K2ZrCl4Br2 (I4/m)

This crystal was modelled from Rb2ZrCl4Br2 (I4/m; itself a constructed crystal) by replacing Rb by K.

How was it computed?
We optimised the atoms and lattice with plane-wave HSE06 in VASP, keeping the symmetry. We then ran MS2 (GPAW) on the result. For comparison we relaxed it with r2SCAN (VASP) and the machine-learned potential MACE-MPA-0.

Computing times, on virtual CPUs of a shared Intel Xeon server
Method | k-points | One run
HSE06 (VASP) | 3×3×3 | not given
r2SCAN (VASP) | 5×5×5 | not given
MS2 (GPAW) | 5×5×5 | 13 min on 2 CPUs
mTASK (VASP) | 5×5×5 | not given
RS-DDH (VASP) | 3×3×3 | not given
MACE-MPA-0 | n/a | under 1 s on 1 CPU
One run is the wall time to compute the 9-atom cell from scratch, at fixed geometry with those k-points, plus any analysis of its bands, orbitals and charges, which differs between methods. One run of RS-DDH (VASP) leaves out the run for its permittivity. Semilocal runs correct the energies, forces and stresses of HSE06 (VASP) for a coarse k-mesh, and a single run's time leaves them out.

The formation energy's elemental references include the Br2 molecule.

Where are the atoms?
The crystal is tetragonal (I4/m). Its primitive cell in POSCAR format:
K2ZrCl4Br2
1.0
-3.6494 3.6494 5.3719
3.6494 -3.6494 5.3719
3.6494 3.6494 -5.3719
Cl Br K Zr
4 2 2 1
Direct
0.2944 0.164 0.4584
0.7056 0.836 0.5416
0.164 0.7056 0.8697
0.836 0.2944 0.1303
0.2461 0.2461 0
0.7539 0.7539 0
0.75 0.25 0.5
0.25 0.75 0.5
0 0 0

K has 4 Br at 3.65 and 4 Cl at 3.30 Å; Zr has 2 Br at 2.64 and 4 Cl at 2.46 Å.

What does the calculation predict?
Property | Method and value
Band gap (eV) | HSE06 gives 4.60, r2SCAN gives 3.69, MS2 gives 3.72
Formation energy (eV/atom) | HSE06 gives −1.999, r2SCAN gives −2.146, MACE-MPA-0 gives −1.968
Volume per atom (Å³) | HSE06 gives 31.80, r2SCAN gives 30.01, MACE-MPA-0 gives 33.13
Bulk modulus (GPa) | MACE-MPA-0 gives 7

In HSE06 the gap is nearly direct. The hybrid RS-DDH in the program VASP disagrees on the band gap, giving 5.95 eV.

What is known of its stability?
At 0 K, MACE-MPA-0 finds a vibration that is very soft or unstable.